Relaxed crystal structures

Sc3AsTe3 (P21/m), relaxed in HSE06:
{"group": "P2_1/m", "cell": {"a": 8.191, "b": 4.03, "c": 11.431, "beta": 90.05}, "sites": [["Sc", "2e", 0.1092, 0.25, 0.1219], ["Sc", "2e", 0.1293, 0.25, 0.6303], ["Sc", "2e", 0.6469, 0.25, 0.1307], ["As", "2e", 0.1208, 0.25, 0.8795], ["Te", "2e", 0.1279, 0.25, 0.3716], ["Te", "2e", 0.6233, 0.25, 0.3724], ["Te", "2e", 0.6256, 0.25, 0.8752]]}

Sc3AsTe3 (I4132), relaxed in HSE06:
{"group": "I4_132", "cell": {"a": 11.449}, "sites": [["As", "8a", 0.125, 0.125, 0.125], ["Sc", "24g", 0.125, 0.1182, 0.3682], ["Te", "24h", 0.125, 0.3758, 0.8742]]}

KCu3Te3 (R-3), relaxed in HSE06:
{"group": "R-3", "cell": {"a": 7.073, "c": 26.913}, "sites": [["K", "6c", 0, 0, 0.1664], ["Cu", "18f", 0.0004, 0.3371, 0.6398], ["Te", "18f", 0.0005, 0.3294, 0.4023]]}

KCu3Te3 (P21/m), relaxed in HSE06:
{"group": "P2_1/m", "cell": {"a": 12.003, "b": 3.97, "c": 10.29, "beta": 124.75}, "sites": [["K", "2e", 0.2866, 0.75, 0.4462], ["Cu", "2e", 0.7415, 0.25, 0.9872], ["Cu", "2e", 0.9125, 0.75, 0.9901], ["Cu", "2e", 0.5793, 0.75, 0.9965], ["Te", "2e", 1.0011, 0.25, 0.1924], ["Te", "2e", 0.6844, 0.25, 0.1956], ["Te", "2e", 0.3573, 0.25, 0.2101]]}

InAsTe3 (P21/m), relaxed in HSE06:
{"group": "P2_1/m", "cell": {"a": 7.065, "b": 4.156, "c": 10.602, "beta": 90.38}, "sites": [["In", "2e", 0.0865, 0.25, 0.3335], ["As", "2e", 0.4021, 0.25, 0.6995], ["Te", "2e", 0.0796, 0.25, 0.8296], ["Te", "2e", 0.4349, 0.25, 0.1679], ["Te", "2e", 0.7438, 0.25, 0.4982]]}

InAsTe3 (P21/c), relaxed in HSE06:
{"group": "P2_1/c", "cell": {"a": 6.535, "b": 6.5, "c": 20.023, "beta": 114.88}, "sites": [["In", "4e", 1.027, 0.2437, 0.0097], ["As", "4e", 0.1366, 0.5952, 0.208], ["Te", "4e", 0.3476, -0.0372, 0.0936], ["Te", "4e", 0.1003, 0.9999, 0.2156], ["Te", "4e", 0.8135, 0.5062, 0.0764]]}

InAsTe3 (C2/m), relaxed in HSE06:
{"group": "C2/m", "cell": {"a": 15.31, "b": 4.212, "c": 12.389, "beta": 117.22}, "sites": [["In", "4i", 0.1547, 0, 0.1623], ["As", "4i", 0.9034, 0, 0.2076], ["Te", "4i", 0.6422, 0, 0.0115], ["Te", "4i", 0.3677, 0, 0.3255], ["Te", "4i", 0.0929, 0, 0.3388]]}

Cs3ErTe3 (C2/m), relaxed in HSE06:
{"group": "C2/m", "cell": {"a": 10.416, "b": 15.946, "c": 9.288, "beta": 101.65}, "sites": [["Cs", "4g", 0, 0.1786, 0], ["Cs", "4h", 0, 0.2489, 0.5], ["Cs", "4i", 0.3871, 0, 0.1374], ["Er", "4i", 0.1714, 0, 0.6434], ["Te", "4i", 0.102, 0, 0.3182], ["Te", "8j", 0.1975, 0.3532, 0.2245]]}
